Relaxed structures: Fr2Ag2HfSe4

In Fr2Ag2HfSe4, one Ag atom in 8 (site 1 of 2) was replaced by Pt, Au or Hg. All runs used one cell of 36 atoms, in which the atoms and the lattice relaxed.

Fr2Ag2HfSe4 (C2), relaxed in r2SCAN (VASP):
{"group": "C2", "cell": {"a": 6.368, "b": 14.692, "c": 6.351, "beta": 90.01}, "sites": [["Ag", "2a", 0, 0, 0], ["Ag", "2b", 0, 0.5, 0.5], ["Fr", "4c", 0.25, 0.25, 0.2694], ["Hf", "2a", 0, 0.5, 0], ["Se", "4c", 0.2281, 0.3993, 0.7732], ["Se", "4c", 0.2282, 0.6007, 0.2268]]}

Fr2Ag2HfSe4 (C2), relaxed in PBEsol (VASP):
{"group": "C2", "cell": {"a": 6.237, "b": 14.424, "c": 6.226, "beta": 90.01}, "sites": [["Ag", "2a", 0, 0, 0], ["Ag", "2b", 0, 0.5, 0.5], ["Fr", "4c", 0.25, 0.25, 0.2677], ["Hf", "2a", 0, 0.5, 0], ["Se", "4c", 0.2326, 0.3977, 0.7688], ["Se", "4c", 0.2327, 0.6023, 0.2312]]}

Pt substituting for Ag (site 1 of 2) in Fr2Ag2HfSe4 (C2), 1 in 8, spin-polarized, relaxed in r2SCAN (VASP):
36
Lattice="-3.1515 -7.3191 -6.3748 -3.1515 7.3191 -6.3748 12.6084 0 -0.0013" pbc="T T T"
Se 1.749 -1.516 -11.361
Se -1.749 1.517 -11.363
Se -4.737 -1.325 -11.22
Se 4.742 1.323 -11.22
Ag 3.133 -0.057 -9.552
Ag -3.131 0.06 -9.555
Fr 1.552 -3.691 -8.12
Fr 7.916 -3.694 -8.056
Fr -1.62 3.714 -8.098
Fr 4.764 3.671 -8.082
Se -1.714 -1.459 -7.832
Se 4.599 -1.516 -7.804
Se 1.719 1.463 -7.83
Se 8.006 1.513 -7.807
Hf -3.151 0.023 -6.375
Ag 0.003 0 -6.365
Hf 3.153 -0.023 -6.375
Ag 6.303 0 -6.386
Pt -3.151 7.317 -6.375
Se 1.706 -1.516 -4.947
Se 8.02 -1.459 -4.919
Se -1.701 1.513 -4.944
Se 4.586 1.463 -4.921
Fr -1.61 -3.694 -4.695
Fr 1.542 3.671 -4.669
Fr 7.926 3.714 -4.653
Fr 4.753 -3.691 -4.631
Ag 3.172 -0.057 -3.199
Ag 9.437 0.06 -3.196
Se 11.042 -1.325 -1.531
Se 1.563 1.323 -1.531
Se 4.557 -1.516 -1.389
Se 8.055 1.517 -1.388
Hf 3.072 0 -0.001
Ag 6.304 0.001 -0.001
Hf 9.536 0 -0.001

Pt substituting for Ag (site 1 of 2) in Fr2Ag2HfSe4 (C2), 1 in 8, spin-polarized, relaxed in PBEsol (VASP):
36
Lattice="-3.0957 -7.1685 -6.2498 -3.0957 7.1685 -6.2498 12.3871 0 -0.0021" pbc="T T T"
Se 1.681 -1.509 -11.107
Se -1.68 1.51 -11.107
Se -4.667 -1.323 -10.975
Se 4.675 1.319 -10.976
Ag 3.074 -0.053 -9.365
Ag -3.071 0.056 -9.367
Fr 1.527 -3.615 -7.945
Fr 7.771 -3.613 -7.893
Fr -1.58 3.63 -7.923
Fr 4.675 3.597 -7.917
Se -1.656 -1.455 -7.702
Se 4.543 -1.508 -7.681
Se 1.661 1.459 -7.7
Se 7.843 1.505 -7.685
Ag 3.098 -7.167 -6.251
Hf 3.098 -0.021 -6.251
Ag 6.193 0 -6.263
Hf -3.096 0.022 -6.25
Ag 0.002 0 -6.239
Pt -3.096 7.166 -6.25
Se 1.653 -1.508 -4.821
Se 7.852 -1.455 -4.8
Se -1.647 1.505 -4.817
Se 4.535 1.459 -4.802
Fr -1.576 -3.613 -4.609
Fr 4.669 -3.615 -4.556
Fr 1.521 3.597 -4.585
Fr 7.775 3.63 -4.579
Ag 3.121 -0.053 -3.137
Ag 9.267 0.056 -3.135
Se 10.863 -1.323 -1.527
Se 1.521 1.319 -1.526
Se 4.514 -1.509 -1.394
Se 7.876 1.51 -1.395
Hf 3.034 -0.001 -0.001
Hf 9.353 -0.001 -0.002

Au substituting for Ag (site 1 of 2) in Fr2Ag2HfSe4 (C2), 1 in 8, relaxed in r2SCAN (VASP):
36
Lattice="-3.1625 -7.3535 -6.3584 -3.1625 7.3535 -6.3584 12.6516 0 -0.0008" pbc="T T T"
Hf 3.217 0 -12.715
Se -4.653 -1.483 -11.259
Se 1.747 -1.476 -11.284
Se -1.746 1.476 -11.289
Se 4.655 1.483 -11.254
Ag -3.179 -0.004 -9.538
Ag 3.18 0.005 -9.535
Fr 1.58 -3.684 -8.074
Fr 7.914 -3.684 -8.061
Fr -1.591 3.679 -8.074
Fr 4.752 3.689 -8.06
Se -1.72 -1.48 -7.809
Se 4.613 -1.488 -7.794
Se 1.723 1.484 -7.807
Se 8.037 1.484 -7.797
Hf -3.163 0.002 -6.358
Ag 0.001 0 -6.366
Hf 3.163 -0.001 -6.359
Ag 6.325 0 -6.351
Se 1.714 -1.488 -4.923
Se 8.046 -1.48 -4.909
Se -1.71 1.484 -4.921
Se 4.604 1.484 -4.911
Fr -1.587 -3.684 -4.656
Fr 1.575 3.689 -4.657
Fr 4.747 -3.684 -4.644
Fr 7.918 3.679 -4.643
Ag 3.146 0.005 -3.183
Ag 9.505 -0.004 -3.179
Se 10.979 -1.483 -1.459
Se 1.671 1.483 -1.464
Se 4.579 -1.476 -1.434
Se 8.072 1.476 -1.428
Au 0 0 0
Hf 3.109 0 -0.003
Ag 6.326 -0.001 0

Au substituting for Ag (site 1 of 2) in Fr2Ag2HfSe4 (C2), 1 in 8, relaxed in PBEsol (VASP):
36
Lattice="-3.1022 -7.216 -6.2324 -3.1022 7.216 -6.2324 12.4112 0 -0.0012" pbc="T T T"
Hf 3.145 0 -12.464
Se -4.58 -1.48 -11.008
Se 1.681 -1.473 -11.031
Se -1.678 1.473 -11.035
Se 4.584 1.48 -11.006
Ag -3.113 -0.004 -9.348
Ag 3.115 0.006 -9.346
Fr 1.551 -3.612 -7.902
Fr 7.762 -3.615 -7.893
Fr -1.557 3.61 -7.901
Fr 4.66 3.616 -7.893
Se -1.659 -1.478 -7.679
Se 4.55 -1.482 -7.67
Se 1.661 1.48 -7.677
Se 7.86 1.479 -7.672
Hf -3.102 0.001 -6.232
Ag 0.001 0 -6.238
Hf 3.103 0 -6.233
Ag 6.206 0 -6.228
Se 1.656 -1.482 -4.796
Se 7.866 -1.478 -4.787
Se -1.653 1.479 -4.794
Se 4.546 1.48 -4.789
Fr -1.555 -3.615 -4.573
Fr 4.655 -3.612 -4.564
Fr 1.547 3.616 -4.573
Fr 7.764 3.61 -4.565
Ag 3.092 0.006 -3.12
Ag 9.32 -0.004 -3.118
Se 10.787 -1.48 -1.458
Se 1.623 1.48 -1.46
Se 4.526 -1.473 -1.435
Se 7.885 1.473 -1.431
Au 0 0 0
Hf 3.061 0 -0.002
Ag 6.206 -0.001 -0.001

Hg substituting for Ag (site 1 of 2) in Fr2Ag2HfSe4 (C2), 1 in 8, spin-polarized, relaxed in r2SCAN (VASP):
36
Lattice="-3.2315 -7.3698 -6.3638 -3.2315 7.3698 -6.3638 12.9269 0 -0.0004" pbc="T T T"
Hf -3.167 -0.001 -12.721
Se 1.726 -1.48 -11.293
Se -1.725 1.485 -11.283
Se -4.496 -1.572 -11.228
Se 4.499 1.563 -11.241
Ag -3.136 -0.006 -9.525
Ag 3.132 0.006 -9.534
Fr 8.085 -3.693 -8.075
Fr 1.681 -3.641 -8.073
Fr -1.592 3.669 -8.052
Fr 4.755 3.663 -8.099
Se -1.733 -1.487 -7.76
Se 4.676 -1.451 -7.836
Se 1.723 1.475 -7.764
Se 8.264 1.467 -7.833
Ag 3.232 -7.361 -6.364
Hf -3.232 -0.009 -6.364
Hf 3.232 0.011 -6.364
Ag 6.473 0.001 -6.435
Hg -3.232 7.36 -6.364
Ag -0.009 0.001 -6.293
Se 8.197 -1.487 -4.968
Se 4.741 1.475 -4.964
Se 1.788 -1.451 -4.892
Se -1.8 1.467 -4.895
Fr -1.621 -3.693 -4.653
Fr 4.783 -3.641 -4.655
Fr 8.056 3.669 -4.676
Fr 1.709 3.663 -4.629
Ag 3.331 0.006 -3.194
Ag 9.599 -0.006 -3.203
Se 10.96 -1.572 -1.5
Se 1.965 1.563 -1.487
Se 4.738 -1.48 -1.435
Se 8.189 1.485 -1.445
Hf 9.631 -0.001 -0.007

Hg substituting for Ag (site 1 of 2) in Fr2Ag2HfSe4 (C2), 1 in 8, spin-polarized, relaxed in PBEsol (VASP):
36
Lattice="-3.1506 -7.2449 -6.2394 -3.1506 7.2449 -6.2394 12.6111 0 -0.0043" pbc="T T T"
Hf -3.113 0 -12.477
Se 1.677 -1.477 -11.052
Se -4.451 -1.566 -10.986
Se -1.669 1.477 -11.043
Se 4.454 1.561 -10.989
Ag 3.091 -0.002 -9.351
Ag -3.093 0.002 -9.345
Fr 1.63 -3.587 -7.911
Fr 7.887 -3.623 -7.903
Fr -1.562 3.607 -7.899
Fr 4.671 3.602 -7.922
Se -1.671 -1.479 -7.651
Se 4.601 -1.459 -7.704
Se 1.665 1.469 -7.654
Se 8.022 1.472 -7.701
Ag 6.313 0.001 -6.284
Ag 3.155 -7.24 -6.242
Hf -3.151 -0.003 -6.239
Ag -0.004 0.001 -6.199
Hf 3.155 0.004 -6.242
Se 1.708 -1.459 -4.779
Se 7.98 -1.479 -4.832
Se -1.713 1.472 -4.782
Se 4.645 1.469 -4.829
Fr -1.577 -3.623 -4.58
Fr 4.68 -3.587 -4.572
Fr 1.639 3.602 -4.561
Fr 7.871 3.607 -4.584
Ag 3.219 -0.002 -3.132
Ag 9.403 0.002 -3.138
Se 10.761 -1.566 -1.497
Se 1.856 1.561 -1.494
Se 4.633 -1.477 -1.431
Se 7.979 1.477 -1.44
Hg 0 0.001 0
Hf 9.423 0 -0.006
